Relaxed structures from a DFT study of Ti(cyclo[CCHCHCHCH])(CH3)2Cp adsorbed on N/Ti-terminated TiN(100)

They can include metastable forms and reference structures, such as a clean host or a free molecule. Learned potentials proposed many of the starting structures, and made any amorphous part.

A slab (C12H15N60Ti61), relaxed in rev-vdW-DF2 with the first 60 atoms held:
148
Lattice="12.3329 0 0 -5.8037 10.882 0 0 0 27.5" pbc="T T F"
N 0.01 0 6
Ti 7.627 0.363 6
N 2.912 0.726 6
Ti 10.529 1.088 6
N 5.814 1.451 6
Ti 1.098 1.814 6
N 8.716 2.176 6
Ti 4 2.539 6
N -0.715 2.902 6
Ti 6.902 3.265 6
N 2.186 3.627 6
Ti 9.804 3.99 6
N 5.088 4.353 6
Ti 0.373 4.715 6
N 7.99 5.078 6
Ti 3.275 5.441 6
N -1.441 5.804 6
Ti 6.177 6.167 6
N 1.461 6.529 6
Ti -3.255 6.892 6
N 4.363 7.255 6
Ti -0.353 7.617 6
N 7.265 7.98 6
Ti 2.549 8.343 6
N -2.166 8.706 6
Ti 5.451 9.068 6
N 0.736 9.431 6
Ti -3.98 9.794 6
N 3.637 10.156 6
Ti -1.078 10.519 6
Ti 0.01 0 8.115
N 7.627 0.363 8.115
Ti 2.912 0.726 8.115
N 10.529 1.088 8.115
Ti 5.814 1.451 8.115
N 1.098 1.814 8.115
Ti 8.716 2.176 8.115
N 4 2.539 8.115
Ti -0.715 2.902 8.115
N 6.902 3.265 8.115
Ti 2.186 3.627 8.115
N 9.804 3.99 8.115
Ti 5.088 4.353 8.115
N 0.373 4.715 8.115
Ti 7.99 5.078 8.115
N 3.275 5.441 8.115
Ti -1.441 5.804 8.115
N 6.177 6.167 8.115
Ti 1.461 6.529 8.115
N -3.255 6.892 8.115
Ti 4.363 7.255 8.115
N -0.353 7.617 8.115
Ti 7.265 7.98 8.115
N 2.549 8.343 8.115
Ti -2.166 8.706 8.115
N 5.451 9.068 8.115
Ti 0.736 9.431 8.115
N -3.98 9.794 8.115
Ti 3.637 10.156 8.115
N -1.078 10.519 8.115
N 0.008 0.003 10.247
Ti 7.631 0.362 10.223
N 2.911 0.726 10.247
Ti 10.53 1.087 10.222
N 5.813 1.452 10.246
Ti 1.106 1.825 10.232
N 8.719 2.174 10.245
Ti 3.99 2.544 10.228
N -0.71 2.908 10.249
Ti 6.908 3.261 10.222
Ti 9.805 3.988 10.223
N 5.085 4.355 10.245
Ti 0.399 4.735 10.238
N 7.99 5.079 10.245
Ti 3.246 5.451 10.238
N -1.439 5.803 10.248
Ti 6.173 6.171 10.225
N 1.46 6.53 10.249
Ti -3.257 6.893 10.223
N 4.361 7.251 10.25
Ti -0.328 7.603 10.225
N 7.264 7.982 10.246
Ti 2.54 8.314 10.237
N -2.163 8.704 10.246
Ti 5.449 9.063 10.227
N 0.737 9.43 10.249
Ti -3.986 9.797 10.222
N 3.635 10.148 10.249
Ti -1.08 10.521 10.223
N 2.188 3.629 10.253
Ti 0.011 0 12.24
Ti 2.913 0.725 12.243
Ti 5.815 1.449 12.239
Ti 8.715 2.176 12.24
Ti -0.718 2.9 12.238
Ti 5.101 4.347 12.231
Ti 7.993 5.079 12.239
Ti -1.445 5.806 12.243
Ti 7.265 7.98 12.242
Ti -2.17 8.707 12.235
Ti 0.732 9.433 12.245
Ti 3.639 10.158 12.239
Ti 2.192 3.62 12.304
N 3.285 5.444 12.337
Ti 4.372 7.249 12.273
N -0.376 7.632 12.346
N 7.629 0.362 12.393
N 10.529 1.088 12.391
N 1.095 1.808 12.39
N 4.012 2.534 12.377
N 6.905 3.263 12.394
N 9.805 3.989 12.394
N 0.361 4.708 12.367
N 6.184 6.162 12.379
Ti 1.445 6.54 12.435
N -3.255 6.893 12.392
N 2.551 8.354 12.376
N 5.454 9.071 12.39
N -3.981 9.794 12.391
N -1.079 10.519 12.393
H 2.686 4.538 14.246
H 3.816 6.802 14.413
C 1.182 6.638 14.623
H 1.491 3.378 15.004
C 2.459 3.888 15.115
H -0.18 4.917 15.085
H 2.295 8.483 15.24
H 3.263 3.158 15.279
C 0.324 5.821 15.428
H 5.066 5.89 15.352
C 4.218 6.592 15.421
C 1.613 7.677 15.51
H 4.576 7.536 15.859
Ti 2.494 5.654 16.417
C 0.244 6.329 16.749
C 1.055 7.496 16.801
H 4.999 3.984 17.11
H -0.341 5.917 17.569
H 2.632 2.835 17.686
C 4.183 4.444 17.662
H 1.203 8.137 17.667
C 2.933 3.845 17.948
H 4.97 6.49 18.085
C 4.161 5.769 18.158
C 2.128 4.804 18.606
C 2.892 6 18.737
H 1.117 4.647 18.969
H 2.565 6.917 19.217

A slab (C12H15N60Ti61), relaxed in rev-vdW-DF2 with the first 60 atoms held:
148
Lattice="12.3329 0 0 -5.8037 10.882 0 0 0 27.5" pbc="T T F"
N 0.01 0 6
Ti 7.627 0.363 6
N 2.912 0.726 6
Ti 10.529 1.088 6
N 5.814 1.451 6
Ti 1.098 1.814 6
N 8.716 2.176 6
Ti 4 2.539 6
N -0.715 2.902 6
Ti 6.902 3.265 6
N 2.186 3.627 6
Ti 9.804 3.99 6
N 5.088 4.353 6
Ti 0.373 4.715 6
N 7.99 5.078 6
Ti 3.275 5.441 6
N -1.441 5.804 6
Ti 6.177 6.167 6
N 1.461 6.529 6
Ti -3.255 6.892 6
N 4.363 7.255 6
Ti -0.353 7.617 6
N 7.265 7.98 6
Ti 2.549 8.343 6
N -2.166 8.706 6
Ti 5.451 9.068 6
N 0.736 9.431 6
Ti -3.98 9.794 6
N 3.637 10.156 6
Ti -1.078 10.519 6
Ti 0.01 0 8.115
N 7.627 0.363 8.115
Ti 2.912 0.726 8.115
N 10.529 1.088 8.115
Ti 5.814 1.451 8.115
N 1.098 1.814 8.115
Ti 8.716 2.176 8.115
N 4 2.539 8.115
Ti -0.715 2.902 8.115
N 6.902 3.265 8.115
Ti 2.186 3.627 8.115
N 9.804 3.99 8.115
Ti 5.088 4.353 8.115
N 0.373 4.715 8.115
Ti 7.99 5.078 8.115
N 3.275 5.441 8.115
Ti -1.441 5.804 8.115
N 6.177 6.167 8.115
Ti 1.461 6.529 8.115
N -3.255 6.892 8.115
Ti 4.363 7.255 8.115
N -0.353 7.617 8.115
Ti 7.265 7.98 8.115
N 2.549 8.343 8.115
Ti -2.166 8.706 8.115
N 5.451 9.068 8.115
Ti 0.736 9.431 8.115
N -3.98 9.794 8.115
Ti 3.637 10.156 8.115
N -1.078 10.519 8.115
N 0.011 0.005 10.247
Ti 7.626 0.363 10.216
N 2.909 0.724 10.249
Ti 10.548 1.117 10.223
N 5.814 1.451 10.242
Ti 1.089 1.84 10.241
N 8.719 2.181 10.235
Ti 3.995 2.542 10.227
Ti 6.91 3.273 10.226
Ti 9.833 3.998 10.215
N 5.089 4.357 10.249
Ti 3.247 5.437 10.241
Ti 6.181 6.171 10.226
Ti -3.242 6.885 10.206
N 4.359 7.251 10.248
Ti -0.346 7.588 10.216
N 7.266 7.979 10.248
Ti 2.533 8.313 10.224
Ti 5.452 9.067 10.218
N 0.733 9.426 10.235
Ti -3.982 9.788 10.226
N 3.637 10.156 10.247
Ti -1.082 10.509 10.226
N -0.709 2.912 10.262
N 2.18 3.631 10.277
N 7.995 5.08 10.258
N -1.433 5.799 10.256
N 1.455 6.518 10.264
N -2.165 8.701 10.258
Ti 0.366 4.718 10.412
Ti 2.918 0.694 12.237
Ti 5.818 1.449 12.234
Ti 8.697 2.167 12.221
Ti 5.12 4.362 12.236
Ti 4.369 7.258 12.236
Ti 0.735 9.451 12.221
Ti 3.635 10.157 12.229
Ti -5.794 10.874 12.235
N 10.516 1.064 12.347
Ti 2.234 3.6 12.332
N 9.785 3.988 12.265
Ti 8.005 5.101 12.297
N -3.274 6.905 12.251
N -0.359 7.636 12.267
Ti 7.271 7.976 12.257
N 2.562 8.365 12.35
Ti -2.179 8.683 12.297
N 7.628 0.362 12.383
N 1.103 1.789 12.385
N 4.02 2.528 12.372
Ti -0.743 2.896 12.427
N 6.91 3.265 12.399
N 3.298 5.449 12.386
Ti -1.488 5.832 12.402
N 6.175 6.17 12.384
Ti 1.452 6.553 12.426
N 5.448 9.07 12.391
N -3.984 9.794 12.384
N -1.075 10.513 12.4
N 0.369 4.715 12.527
H 9.98 2.775 14.402
H 3.158 3.111 14.363
H 0.796 7.989 14.397
Ti 0.273 4.772 14.563
C -1.285 2.867 14.654
C -1.692 5.954 14.665
C 1.226 7.014 14.672
C 9.284 5.443 14.84
C -1.879 7.391 14.849
H 9.013 4.39 14.895
H -1.076 8.124 14.911
H -0.959 1.895 15.044
C 2.402 3.519 15.043
H 2.244 7.203 15.039
C 8.381 6.484 15.134
C -3.223 7.697 15.139
H 1.051 1.781 15.343
H 7.326 6.361 15.382
H -3.611 8.684 15.393
H -1.317 3.562 15.521
H 3.233 5.526 15.513
C 1.351 2.78 15.637
H 0.618 6.734 15.558
C 2.5 4.756 15.724
C 0.803 3.559 16.687
C 1.512 4.78 16.741
H -0.023 3.274 17.334
H 1.329 5.595 17.437

A slab (C12H15N60Ti61), relaxed in rev-vdW-DF2 with the first 60 atoms held:
148
Lattice="12.3329 0 0 -5.8037 10.882 0 0 0 27.5" pbc="T T F"
N 0.01 0 6
Ti 7.627 0.363 6
N 2.912 0.726 6
Ti 10.529 1.088 6
N 5.814 1.451 6
Ti 1.098 1.814 6
N 8.716 2.176 6
Ti 4 2.539 6
N -0.715 2.902 6
Ti 6.902 3.265 6
N 2.186 3.627 6
Ti 9.804 3.99 6
N 5.088 4.353 6
Ti 0.373 4.715 6
N 7.99 5.078 6
Ti 3.275 5.441 6
N -1.441 5.804 6
Ti 6.177 6.167 6
N 1.461 6.529 6
Ti -3.255 6.892 6
N 4.363 7.255 6
Ti -0.353 7.617 6
N 7.265 7.98 6
Ti 2.549 8.343 6
N -2.166 8.706 6
Ti 5.451 9.068 6
N 0.736 9.431 6
Ti -3.98 9.794 6
N 3.637 10.156 6
Ti -1.078 10.519 6
Ti 0.01 0 8.115
N 7.627 0.363 8.115
Ti 2.912 0.726 8.115
N 10.529 1.088 8.115
Ti 5.814 1.451 8.115
N 1.098 1.814 8.115
Ti 8.716 2.176 8.115
N 4 2.539 8.115
Ti -0.715 2.902 8.115
N 6.902 3.265 8.115
Ti 2.186 3.627 8.115
N 9.804 3.99 8.115
Ti 5.088 4.353 8.115
N 0.373 4.715 8.115
Ti 7.99 5.078 8.115
N 3.275 5.441 8.115
Ti -1.441 5.804 8.115
N 6.177 6.167 8.115
Ti 1.461 6.529 8.115
N -3.255 6.892 8.115
Ti 4.363 7.255 8.115
N -0.353 7.617 8.115
Ti 7.265 7.98 8.115
N 2.549 8.343 8.115
Ti -2.166 8.706 8.115
N 5.451 9.068 8.115
Ti 0.736 9.431 8.115
N -3.98 9.794 8.115
Ti 3.637 10.156 8.115
N -1.078 10.519 8.115
N 0.009 0.001 10.246
Ti 7.602 0.379 10.242
N 2.914 0.725 10.249
Ti 10.521 1.094 10.227
Ti 1.096 1.815 10.223
N 8.714 2.172 10.25
Ti 4.025 2.524 10.225
N -0.717 2.903 10.246
Ti 6.897 3.233 10.239
N 2.189 3.626 10.245
Ti 9.798 3.979 10.229
N 5.09 4.351 10.248
Ti 0.366 4.72 10.221
N 7.987 5.07 10.249
Ti 3.272 5.443 10.222
N -1.444 5.806 10.247
Ti 6.179 6.165 10.223
N 1.459 6.53 10.246
Ti -3.254 6.892 10.222
N 4.362 7.255 10.246
Ti -0.346 7.627 10.229
N 7.269 7.978 10.245
Ti 2.541 8.347 10.226
N -2.159 8.712 10.249
Ti 5.458 9.065 10.222
N 0.738 9.435 10.25
Ti -3.977 9.792 10.223
N 3.634 10.159 10.246
Ti -1.053 10.539 10.239
N 5.813 1.451 10.251
Ti 0.012 0 12.239
Ti 2.907 0.729 12.243
Ti -0.716 2.902 12.242
Ti 2.182 3.63 12.234
Ti 5.083 4.356 12.242
Ti 7.992 5.082 12.238
Ti -1.44 5.803 12.24
Ti 1.461 6.53 12.242
Ti 4.364 7.253 12.239
Ti 7.265 7.981 12.24
Ti -2.167 8.703 12.238
Ti 3.646 10.151 12.232
Ti 8.724 2.167 12.292
N 3.974 2.555 12.34
Ti 0.75 9.429 12.288
N 7.635 0.359 12.357
N 10.54 1.081 12.377
Ti 5.798 1.459 12.443
N 1.098 1.815 12.392
N 6.9 3.279 12.368
N 9.807 3.995 12.385
N 0.371 4.717 12.391
N 3.273 5.441 12.392
N 6.178 6.166 12.394
N -3.254 6.892 12.392
N -0.354 7.613 12.387
N 2.56 8.337 12.377
N 5.454 9.067 12.393
N -3.979 9.793 12.394
N -1.09 10.514 12.371
H 8.054 2.303 14.341
H 0.411 9.962 14.37
C 5.511 1.633 14.626
H 9.237 0.987 14.819
H 2.124 9.574 14.87
C 8.577 1.798 15.172
H 6.48 3.587 15.162
C 1.097 9.779 15.216
H -1.486 10.698 15.188
C 4.756 0.768 15.486
C 5.88 2.731 15.471
H 9.194 2.546 15.693
H 0.734 8.894 15.764
Ti 6.981 0.802 16.324
C 4.707 1.289 16.801
C 5.414 2.524 16.792
H 9.96 0.653 17.179
H 2.816 9.203 17.215
C 8.987 0.482 17.629
H 5.568 3.184 17.644
C 2.48 10.141 17.647
H 4.223 0.831 17.662
C 8.188 1.458 18.284
C 1.243 10.355 18.315
H 8.439 2.509 18.411
H 0.463 9.613 18.468
C 7.006 0.823 18.733
H 6.192 1.299 19.27

A slab (C12H15N60Ti61), relaxed in rev-vdW-DF2 with the first 60 atoms held:
148
Lattice="12.3329 0 0 -5.8037 10.882 0 0 0 27.5" pbc="T T F"
N 0.01 0 6
Ti 7.627 0.363 6
N 2.912 0.726 6
Ti 10.529 1.088 6
N 5.814 1.451 6
Ti 1.098 1.814 6
N 8.716 2.176 6
Ti 4 2.539 6
N -0.715 2.902 6
Ti 6.902 3.265 6
N 2.186 3.627 6
Ti 9.804 3.99 6
N 5.088 4.353 6
Ti 0.373 4.715 6
N 7.99 5.078 6
Ti 3.275 5.441 6
N -1.441 5.804 6
Ti 6.177 6.167 6
N 1.461 6.529 6
Ti -3.255 6.892 6
N 4.363 7.255 6
Ti -0.353 7.617 6
N 7.265 7.98 6
Ti 2.549 8.343 6
N -2.166 8.706 6
Ti 5.451 9.068 6
N 0.736 9.431 6
Ti -3.98 9.794 6
N 3.637 10.156 6
Ti -1.078 10.519 6
Ti 0.01 0 8.115
N 7.627 0.363 8.115
Ti 2.912 0.726 8.115
N 10.529 1.088 8.115
Ti 5.814 1.451 8.115
N 1.098 1.814 8.115
Ti 8.716 2.176 8.115
N 4 2.539 8.115
Ti -0.715 2.902 8.115
N 6.902 3.265 8.115
Ti 2.186 3.627 8.115
N 9.804 3.99 8.115
Ti 5.088 4.353 8.115
N 0.373 4.715 8.115
Ti 7.99 5.078 8.115
N 3.275 5.441 8.115
Ti -1.441 5.804 8.115
N 6.177 6.167 8.115
Ti 1.461 6.529 8.115
N -3.255 6.892 8.115
Ti 4.363 7.255 8.115
N -0.353 7.617 8.115
Ti 7.265 7.98 8.115
N 2.549 8.343 8.115
Ti -2.166 8.706 8.115
N 5.451 9.068 8.115
Ti 0.736 9.431 8.115
N -3.98 9.794 8.115
Ti 3.637 10.156 8.115
N -1.078 10.519 8.115
N 0.01 -0.001 10.246
Ti 7.627 0.36 10.221
N 2.915 0.724 10.245
Ti 10.53 1.086 10.224
N 5.82 1.457 10.247
Ti 1.104 1.81 10.223
N 8.719 2.181 10.248
Ti 4.003 2.537 10.223
N -0.719 2.905 10.244
Ti 6.917 3.291 10.228
N 2.185 3.629 10.247
Ti 9.789 4.022 10.238
N 5.089 4.353 10.25
Ti 0.362 4.724 10.23
Ti 3.276 5.441 10.224
Ti 6.203 6.151 10.227
N 1.462 6.53 10.248
Ti -3.258 6.857 10.239
N 4.367 7.252 10.248
Ti -0.361 7.603 10.232
N 7.267 7.978 10.25
Ti 2.544 8.347 10.222
N -2.171 8.698 10.249
Ti 5.448 9.07 10.224
N 0.73 9.428 10.246
Ti -3.98 9.794 10.225
N 3.635 10.157 10.246
Ti -1.078 10.52 10.22
N 7.991 5.079 10.25
N -1.44 5.804 10.25
Ti 2.911 0.727 12.241
Ti 5.811 1.447 12.236
Ti 8.716 2.175 12.237
Ti -0.709 2.894 12.229
Ti 2.19 3.628 12.239
Ti 5.09 4.355 12.248
Ti 1.463 6.529 12.243
Ti 4.36 7.256 12.238
Ti 7.26 7.978 12.244
Ti -2.167 8.713 12.238
Ti 0.736 9.43 12.24
Ti 3.637 10.157 12.241
Ti -5.794 10.879 12.242
Ti -1.429 5.814 12.317
N 7.627 0.363 12.395
N 10.531 1.088 12.393
N 1.1 1.813 12.394
N 4.002 2.538 12.392
N 6.898 3.251 12.364
N 9.806 3.97 12.356
N 0.384 4.708 12.377
Ti 7.986 5.074 12.45
N 3.276 5.442 12.392
N 6.159 6.177 12.355
N -3.258 6.906 12.368
N -0.346 7.629 12.38
N 2.549 8.344 12.391
N 5.449 9.068 12.391
N -3.98 9.794 12.393
N -1.079 10.52 12.39
H -1.828 4.95 14.219
C 7.8 5.138 14.637
H -1.906 6.712 14.764
C -1.562 5.698 14.993
H -0.613 3.059 15.103
H 9.289 1.879 15.236
H 7.119 3.085 15.212
H -0.496 5.658 15.248
H 8.262 7.276 15.159
C 7.306 4.118 15.506
C 7.882 6.302 15.473
C 9.795 2.399 16.046
C -1.257 2.999 15.98
Ti 9.419 4.733 16.415
C 7.092 4.636 16.817
C 7.437 6.009 16.786
C -0.954 3.537 17.251
C 9.314 2.552 17.377
H -0.065 4.106 17.505
H 7.382 6.7 17.623
H -2.57 7.176 17.617
H 6.721 4.09 17.683
H 8.364 2.187 17.756
C -2.363 6.154 17.97
C 10.294 3.256 18.117
H -1.288 6.065 18.186
H -2.913 6.003 18.913
H 10.217 3.555 19.158
